Relaxed structures: I4/mmm Mn2Au(110) on P63/mmc Ti2AlC(0001)

3 cells of Mn2Au(110) on 7 of Ti2AlC(0001), with [3-31] along [5-4-10]; the film is strained by −0.3% and −4.5% in the plane and +2.6% along its normal. The learned potential PET-MAD placed the film on the substrate, for up to three pairs of terminations. DFT then relaxed up to 6 Å on each side of the interface, with the rest of the substrate held and the rest of the film rigid, and the same atoms of each slab alone.

The interface (14 Al, 15 Au, 14 C, 30 Mn and 28 Ti atoms), relaxed in r2SCAN+rVV10:
101
Lattice="-1.526 7.9293 0 -6.104 -5.2862 0 0 0 38.4" pbc="T T F"
Al -6.098 -3.526 7.516
Al -4.572 -0.883 7.516
Al -1.52 -0.883 7.516
Al -6.098 1.76 7.516
Al -3.046 1.76 7.516
Al -4.572 4.403 7.516
Al -1.52 4.403 7.516
Ti -6.103 -1.762 9.749
Ti -3.051 -1.763 9.749
Ti -4.577 0.881 9.749
Ti -1.525 0.881 9.749
Ti -6.103 3.524 9.749
Ti -3.051 3.524 9.749
Ti -1.525 6.167 9.749
C -4.577 -2.644 10.912
C -6.103 -0.001 10.912
C -3.051 -0.001 10.912
C -7.629 2.642 10.912
C -4.577 2.642 10.912
C -1.525 2.642 10.912
C -3.051 5.285 10.912
Ti -6.103 -3.525 12.058
Ti -4.577 -0.882 12.058
Ti -1.525 -0.882 12.058
Ti -6.103 1.762 12.058
Ti -3.051 1.762 12.058
Ti -4.577 4.405 12.058
Ti -1.525 4.405 12.058
Al -6.104 -1.762 14.307
Al -3.052 -1.762 14.307
Al -4.578 0.881 14.307
Al -1.526 0.881 14.307
Al -6.104 3.524 14.307
Al -3.052 3.524 14.307
Al -1.526 6.167 14.307
Ti -6.1 -3.516 16.577
Ti -4.573 -0.881 16.577
Ti -1.525 -0.891 16.57
Ti -6.094 1.753 16.577
Ti -3.037 1.76 16.582
Ti -4.578 4.398 16.574
Ti -1.524 4.402 16.588
C -4.582 -2.647 17.725
C -6.104 0.008 17.735
C -3.032 -0.006 17.726
C -7.621 2.641 17.704
C -4.571 2.628 17.727
C -3.058 5.277 17.73
C -1.517 2.65 17.753
Ti -3.073 -1.778 18.864
Ti -6.088 -1.718 18.881
Ti -4.543 0.856 18.875
Ti -1.488 0.877 18.861
Ti -6.095 3.51 18.86
Ti -3.076 3.513 18.878
Ti -1.554 6.186 18.87
Au -4.404 -0.811 21.149
Au -7.476 2.695 21.149
Mn -5.387 4.516 21.325
Mn -6.413 -2.658 21.41
Mn -6.883 0.035 21.393
Mn -2.45 0.973 21.407
Mn -4.95 1.911 21.409
Au -2.822 3.61 21.437
Mn -3.349 6.249 21.354
Mn -5.411 -1.69 23.689
Mn -3.402 0.059 23.697
Au -5.926 0.958 23.74
Mn -6.442 3.599 23.668
Au -4.399 5.369 23.721
Mn -2.358 7.14 23.691
Au -1.359 1.833 23.755
Mn -3.903 2.716 23.764
Mn -1.843 4.5 23.783
Mn -6.422 -2.56 26.103
Au -4.4 -0.809 26.103
Mn -6.955 0.062 26.103
Mn -2.377 0.943 26.103
Mn -4.896 1.845 26.103
Au -7.452 2.715 26.103
Au -2.874 3.596 26.103
Mn -5.429 4.467 26.103
Mn -3.37 6.25 26.103
Mn -5.429 -1.701 28.502
Mn -3.37 0.083 28.502
Au -5.926 0.953 28.502
Au -1.348 1.834 28.502
Mn -3.904 2.705 28.502
Mn -6.422 3.607 28.502
Mn -1.844 4.488 28.502
Au -4.4 5.359 28.502
Mn -2.378 7.11 28.502
Mn -6.422 -2.56 30.901
Au -4.4 -0.809 30.901
Mn -6.955 0.062 30.901
Mn -2.377 0.943 30.901
Mn -4.896 1.845 30.901
Au -7.452 2.715 30.901
Au -2.874 3.596 30.901
Mn -5.429 4.467 30.901
Mn -3.37 6.25 30.901

The strained slab of I4/mmm Mn2Au(110) alone (15 Au and 30 Mn atoms), relaxed in r2SCAN+rVV10:
45
Lattice="-1.526 7.9293 0 -6.104 -5.2862 0 0 0 23.04" pbc="T T F"
Mn -6.449 -2.574 6.764
Au -4.42 -0.817 6.774
Mn -6.97 0.06 6.764
Mn -2.392 0.941 6.764
Mn -4.923 1.831 6.764
Au -7.473 2.707 6.774
Au -2.894 3.588 6.774
Mn -5.444 4.465 6.764
Mn -3.397 6.236 6.764
Mn -5.445 -1.703 9.138
Mn -3.396 0.07 9.138
Mn -3.919 2.702 9.138
Mn -6.448 3.594 9.138
Mn -1.87 4.475 9.138
Mn -2.393 7.108 9.138
Au -5.947 0.946 9.151
Au -1.369 1.827 9.151
Au -4.421 5.351 9.151
Mn -6.443 -2.567 11.52
Au -4.421 -0.816 11.52
Mn -6.977 0.054 11.52
Mn -2.399 0.935 11.52
Mn -4.918 1.838 11.52
Au -7.473 2.708 11.52
Au -2.895 3.589 11.52
Mn -5.451 4.459 11.52
Mn -3.392 6.243 11.52
Mn -5.451 -1.708 13.919
Mn -3.391 0.076 13.919
Au -5.947 0.946 13.919
Au -1.369 1.827 13.919
Mn -3.925 2.697 13.919
Mn -6.444 3.6 13.919
Mn -1.866 4.481 13.919
Au -4.421 5.351 13.919
Mn -2.399 7.102 13.919
Mn -6.443 -2.567 16.318
Au -4.421 -0.816 16.318
Mn -6.977 0.054 16.318
Mn -2.399 0.935 16.318
Mn -4.918 1.838 16.318
Au -7.473 2.708 16.318
Au -2.895 3.589 16.318
Mn -5.451 4.459 16.318
Mn -3.392 6.243 16.318
